Relaxed structures: TiAl3

The amount of Cd in TiAl3 was varied, by putting it in place of one Ti atom (site 2 of 2) in cells of 32 and 16 atoms. In each cell the atoms and the lattice relaxed.

TiAl3 (I4/mmm), relaxed in r2SCAN+D3(BJ):
{"group": "I4/mmm", "cell": {"a": 3.83, "c": 33.395}, "sites": [["Al", "4c", 0, 0.5, 0], ["Al", "4d", 0, 0.5, 0.25], ["Al", "4e", 0, 0, 0.1873], ["Al", "4e", 0, 0, 0.4376], ["Al", "8g", 0, 0.5, 0.1236], ["Ti", "4e", 0, 0, 0.0583], ["Ti", "4e", 0, 0, 0.3136]]}

Cd substituting for Ti (site 2 of 2) in TiAl3 (I4/mmm), 12.5% Cd, relaxed in r2SCAN:
32
Lattice="-3.8956 3.8956 0 -3.8957 -3.8957 0 1.9478 1.9478 16.6928" pbc="T T T"
Al -3.897 -1.948 0.004
Al -5.844 -0.001 0.004
Al -1.948 0.001 0.004
Al -3.895 1.948 0.004
Ti -3.896 0 1.947
Ti 0 0 1.957
Al -1.948 -1.948 2.085
Al -1.948 1.948 2.075
Al -3.898 -1.945 4.131
Al -5.841 -0.002 4.131
Al -1.95 0.002 4.131
Al -3.893 1.945 4.131
Ti -1.948 -1.948 6.249
Al -3.896 0 6.198
Al 0 0 6.252
Ti -1.948 1.948 6.251
Al -3.896 -1.888 8.295
Al -5.783 0 8.295
Al -2.008 0 8.295
Al -3.896 1.887 8.295
Al -1.948 -1.948 10.431
Al -1.948 1.948 10.432
Ti -3.896 0 10.469
Cd 0 0 10.461
Al -2.01 0 12.613
Al -3.895 1.886 12.613
Al 0 2.01 12.613
Al -1.886 3.895 12.613
Al 0 0 14.605
Ti -1.948 -1.948 14.723
Al -3.896 0 14.672
Ti -1.948 1.948 14.721

Cd substituting for Ti (site 2 of 2) in TiAl3 (I4/mmm), 12.5% Cd, relaxed in PBEsol:
32
Lattice="-3.8886 3.8886 0 -3.8886 -3.8886 0 1.9443 1.9443 16.6724" pbc="T T T"
Al -3.889 -1.944 0.004
Al -5.833 0 0.004
Al -1.944 0 0.004
Al -3.889 1.944 0.004
Ti -3.889 0 1.94
Ti 0 0 1.95
Al -1.944 -1.944 2.08
Al -1.944 1.944 2.071
Al -3.891 -1.943 4.125
Al -5.831 -0.002 4.125
Al -1.946 0.002 4.125
Al -3.886 1.943 4.125
Ti -1.944 -1.944 6.24
Al -3.889 0 6.188
Al 0 0 6.247
Ti -1.944 1.944 6.242
Al -3.889 -1.885 8.283
Al -5.774 0 8.283
Al -2.004 0 8.283
Al -3.889 1.885 8.283
Al -1.944 -1.944 10.42
Cd 0 0 10.447
Al -1.944 1.944 10.421
Ti -3.889 0 10.457
Al -2.006 0 12.6
Al -3.888 1.883 12.6
Al 0 2.006 12.6
Al -1.883 3.888 12.6
Al 0 0 14.588
Ti -1.944 -1.944 14.709
Al -3.889 0 14.657
Ti -1.944 1.944 14.707

Cd substituting for Ti (site 2 of 2) in TiAl3 (I4/mmm), 12.5% Cd, relaxed in r2SCAN+D3(BJ):
32
Lattice="-3.8723 3.8723 0 -3.8724 -3.8724 0 1.9362 1.9362 16.5851" pbc="T T T"
Al -3.873 -1.936 0.004
Al -5.809 -0.001 0.004
Al -1.936 0.001 0.004
Al -3.872 1.936 0.004
Ti -3.872 0 1.935
Ti 0 0 1.945
Al -1.936 -1.936 2.073
Al -1.936 1.936 2.063
Al -3.875 -1.934 4.104
Al -5.806 -0.002 4.104
Al -1.938 0.002 4.104
Al -3.87 1.934 4.104
Ti -1.936 -1.936 6.209
Al -3.872 0 6.157
Al 0 0 6.212
Ti -1.936 1.936 6.21
Al -3.872 -1.878 8.243
Al -5.75 0 8.243
Al -1.995 0 8.243
Al -3.872 1.878 8.243
Al -1.936 -1.936 10.364
Ti -3.872 0 10.402
Cd 0 0 10.393
Al -1.936 1.936 10.365
Al -1.996 0 12.53
Al -3.872 1.876 12.53
Al 0 1.996 12.53
Al -1.876 3.872 12.53
Al 0 0 14.509
Ti -1.936 -1.936 14.628
Al -3.872 0 14.576
Ti -1.936 1.936 14.626

Cd substituting for Ti (site 2 of 2) in TiAl3 (I4/mmm), 12.5% Cd, relaxed in HSE06:
32
Lattice="-3.8955 3.8955 0 -3.8956 -3.8956 0 1.9478 1.9478 16.7374" pbc="T T T"
Al -3.896 -1.948 0.006
Al -5.843 0 0.006
Al -1.948 0 0.006
Al -3.895 1.948 0.006
Ti -3.896 0 1.948
Ti 0 0 1.959
Al -1.948 -1.948 2.087
Al -1.948 1.948 2.075
Al -3.898 -1.944 4.143
Al -5.84 -0.003 4.143
Al -1.951 0.003 4.143
Al -3.893 1.944 4.143
Al -3.896 0 6.206
Ti -1.948 -1.948 6.266
Al 0 0 6.266
Ti -1.948 1.948 6.267
Al -3.896 -1.883 8.303
Al -5.779 0 8.303
Al -2.012 0 8.303
Al -3.896 1.883 8.303
Al -1.948 -1.948 10.454
Ti -3.896 0 10.5
Cd 0 0 10.495
Al -1.948 1.948 10.455
Al -2.015 0 12.658
Al -3.895 1.881 12.658
Al 0 2.015 12.658
Al -1.881 3.895 12.658
Al -3.896 0 14.727
Al 0 0 14.65
Ti -1.948 -1.948 14.766
Ti -1.948 1.948 14.764

Cd substituting for Ti (site 2 of 2) in TiAl3 (I4/mmm), 25% Cd, relaxed in r2SCAN:
16
Lattice="0 -3.9415 0 -3.9415 0 0 1.9708 -1.9708 -16.5778" pbc="T T T"
Al -1.971 -3.942 -16.572
Al 0 -1.971 -16.572
Ti -1.971 -1.971 -14.646
Al 0 -3.942 -14.514
Al -1.971 -3.942 -12.489
Al 0 -1.971 -12.489
Ti 0 -3.942 -10.354
Al -1.971 -1.971 -10.437
Al -1.971 -3.942 -8.39
Al 0 -1.971 -8.39
Al 0 -3.942 -6.23
Cd -1.971 -1.971 -6.177
Al -1.971 -3.942 -3.989
Al 0 -1.971 -3.989
Ti 0 -3.942 -1.963
Al -1.971 -1.971 -2

Cd substituting for Ti (site 2 of 2) in TiAl3 (I4/mmm), 25% Cd, relaxed in PBEsol:
16
Lattice="0 -3.9338 0 -3.9338 0 0 1.9669 -1.9669 -16.5662" pbc="T T T"
Al -1.967 -3.934 -16.56
Al 0 -1.967 -16.56
Ti -1.967 -1.967 -14.64
Al 0 -3.934 -14.508
Al -1.967 -3.934 -12.482
Al 0 -1.967 -12.482
Al -1.967 -1.967 -10.433
Ti 0 -3.934 -10.348
Al -1.967 -3.934 -8.389
Al 0 -1.967 -8.389
Al 0 -3.934 -6.219
Cd -1.967 -1.967 -6.173
Al -1.967 -3.934 -3.981
Al 0 -1.967 -3.981
Ti 0 -3.934 -1.959
Al -1.967 -1.967 -1.993

Cd substituting for Ti (site 2 of 2) in TiAl3 (I4/mmm), 25% Cd, relaxed in r2SCAN+D3(BJ):
16
Lattice="0 -3.9187 0 -3.9187 0 0 1.9593 -1.9593 -16.459" pbc="T T T"
Al -1.959 -3.919 -16.454
Al 0 -1.959 -16.454
Ti -1.959 -1.959 -14.54
Al 0 -3.919 -14.409
Al -1.959 -3.919 -12.398
Al 0 -1.959 -12.398
Al -1.959 -1.959 -10.362
Ti 0 -3.919 -10.277
Al -1.959 -3.919 -8.325
Al 0 -1.959 -8.325
Al 0 -3.919 -6.182
Cd -1.959 -1.959 -6.133
Al -1.959 -3.919 -3.966
Al 0 -1.959 -3.966
Ti 0 -3.919 -1.952
Al -1.959 -1.959 -1.989

Cd substituting for Ti (site 2 of 2) in TiAl3 (I4/mmm), 25% Cd, relaxed in HSE06:
16
Lattice="0 -3.9452 0 -3.9452 0 0 1.9726 -1.9726 -16.6469" pbc="T T T"
Al -1.973 -3.945 -16.634
Al 0 -1.973 -16.634
Ti -1.973 -1.973 -14.715
Al 0 -3.945 -14.578
Al -1.973 -3.945 -12.549
Al 0 -1.973 -12.549
Al -1.973 -1.973 -10.49
Ti 0 -3.945 -10.403
Al -1.973 -3.945 -8.447
Al 0 -1.973 -8.447
Al 0 -3.945 -6.28
Cd -1.973 -1.973 -6.19
Al -1.973 -3.945 -3.978
Al 0 -1.973 -3.978
Ti 0 -3.945 -1.959
Al -1.973 -1.973 -1.992
